Relaxed structures: Im-3m K(111) on P63mc ZnS(10-10) [4H polytype]

2 cells of K(111) on 2 of ZnS(10-10), with [10-1] along [1-210]; the film is strained by +1.2% and −4.4% in the plane and +0.9% along its normal. The learned potential PET-MAD placed the film on the substrate, for up to three pairs of terminations. DFT then relaxed up to 6 Å on each side of the interface, with the rest of the substrate held and the rest of the film rigid, and the same atoms of each slab alone.

The interface (K16S48Zn48), relaxed in r2SCAN+rVV10:
112
Lattice="7.5918 0 0 0 12.425 0 0 0 43.2" pbc="T T F"
S 3.791 0.62 6.887
S 7.587 0.62 6.887
Zn -0.001 2.664 7.567
Zn 3.795 2.664 7.567
Zn 1.893 12.233 7.948
Zn 5.689 12.233 7.948
S 1.896 9.954 8.018
S 5.692 9.954 8.018
S 1.896 3.836 8.113
S 5.692 3.836 8.113
Zn 1.893 6.008 8.692
Zn 5.689 6.008 8.692
Zn 3.795 9.543 9.162
Zn 7.59 9.543 9.162
S 3.792 7.029 9.27
S 7.588 7.029 9.27
S 1.897 0.694 10.264
S 5.693 0.694 10.264
Zn 1.897 2.979 10.397
Zn 5.693 2.979 10.397
S 3.795 3.869 11.408
S 7.591 3.869 11.408
S 0 10.081 11.441
S 3.795 10.081 11.441
Zn 3.795 12.41 11.416
Zn 7.591 12.41 11.416
Zn 0 6.196 11.479
Zn 3.796 6.196 11.479
S 1.898 6.989 12.521
S 5.694 6.989 12.521
Zn 1.898 9.319 12.521
Zn 5.694 9.319 12.521
S 0 0.776 13.617
S 3.796 0.776 13.617
Zn 0 3.107 13.617
Zn 3.796 3.107 13.617
S 1.898 3.886 14.713
S 5.694 3.886 14.713
Zn 1.898 6.209 14.713
Zn 5.694 6.209 14.713
S 1.898 10.098 14.713
S 5.694 10.098 14.713
Zn 1.898 12.422 14.713
Zn 5.694 12.422 14.713
S 0 6.989 15.809
S 3.796 6.989 15.809
Zn 0 9.319 15.809
Zn 3.796 9.319 15.809
S 1.898 0.776 16.904
S 5.694 0.776 16.904
Zn 1.898 3.107 16.904
Zn 5.694 3.107 16.904
S 0 3.886 18
S 3.796 3.886 18
Zn 0 6.209 18
Zn 3.796 6.209 18
S 0 10.098 18
S 3.796 10.098 18
Zn 0 12.422 18
Zn 3.796 12.422 18
S 1.898 6.989 19.096
S 5.694 6.989 19.096
Zn 1.898 9.319 19.096
Zn 5.694 9.319 19.096
S 0 0.776 20.192
S 3.796 0.776 20.192
Zn 0 3.107 20.192
Zn 3.796 3.107 20.192
S 1.898 3.913 21.25
Zn 5.723 0.011 21.273
S 5.691 3.89 21.288
Zn 1.887 6.241 21.327
Zn 5.704 6.219 21.298
S 1.933 10.065 21.309
S 5.706 10.11 21.274
Zn 1.874 12.4 21.273
S 7.571 6.999 22.439
Zn 3.872 9.278 22.406
Zn 7.572 9.355 22.42
S 3.816 6.96 22.456
S 1.767 0.749 23.447
Zn 1.895 3.068 23.401
S 5.779 0.794 23.478
Zn 5.68 3.147 23.491
Zn 3.772 12.264 23.742
S 0.043 3.815 24.604
S 3.728 3.776 24.635
Zn 7.478 6.169 24.634
S 7.537 10.118 24.594
S 3.985 10.162 24.633
Zn 3.889 6.14 24.663
Zn 1.962 9.248 24.847
Zn 6.647 12.156 25.51
S 1.895 7.096 25.65
S 5.684 6.571 26.052
K 2.159 0.631 26.414
K 5.675 3.501 26.874
K 1.855 4.461 27.04
K 7.3 8.811 27.275
Zn 4.954 11.396 27.334
K 3.784 8.073 27.888
K 6.871 0.684 29.297
K 3.179 11.375 30.445
K 6.845 5.361 30.628
K 3.106 3.248 31.758
K 6.902 9.46 31.758
K 6.907 1.21 33.487
K 3.112 7.423 33.487
K 6.917 5.419 34.833
K 3.122 11.631 34.833
K 3.127 3.426 36.235
K 6.923 9.639 36.235

The strained slab of Im-3m K(111) alone (K16), relaxed in r2SCAN+rVV10:
16
Lattice="7.5918 0 0 0 12.425 0 0 0 24" pbc="T T F"
K 3.147 11.319 6.827
K 6.918 5.142 6.858
K 3.118 3.112 8.2
K 6.94 9.355 8.218
K 6.903 1.124 9.617
K 3.127 7.325 9.623
K 6.908 5.315 11.338
K 3.101 11.545 11.312
K 3.108 3.311 12.696
K 6.904 9.523 12.696
K 6.91 1.273 14.425
K 3.114 7.485 14.425
K 6.92 5.482 15.771
K 3.124 11.694 15.771
K 3.129 3.489 17.173
K 6.925 9.701 17.173
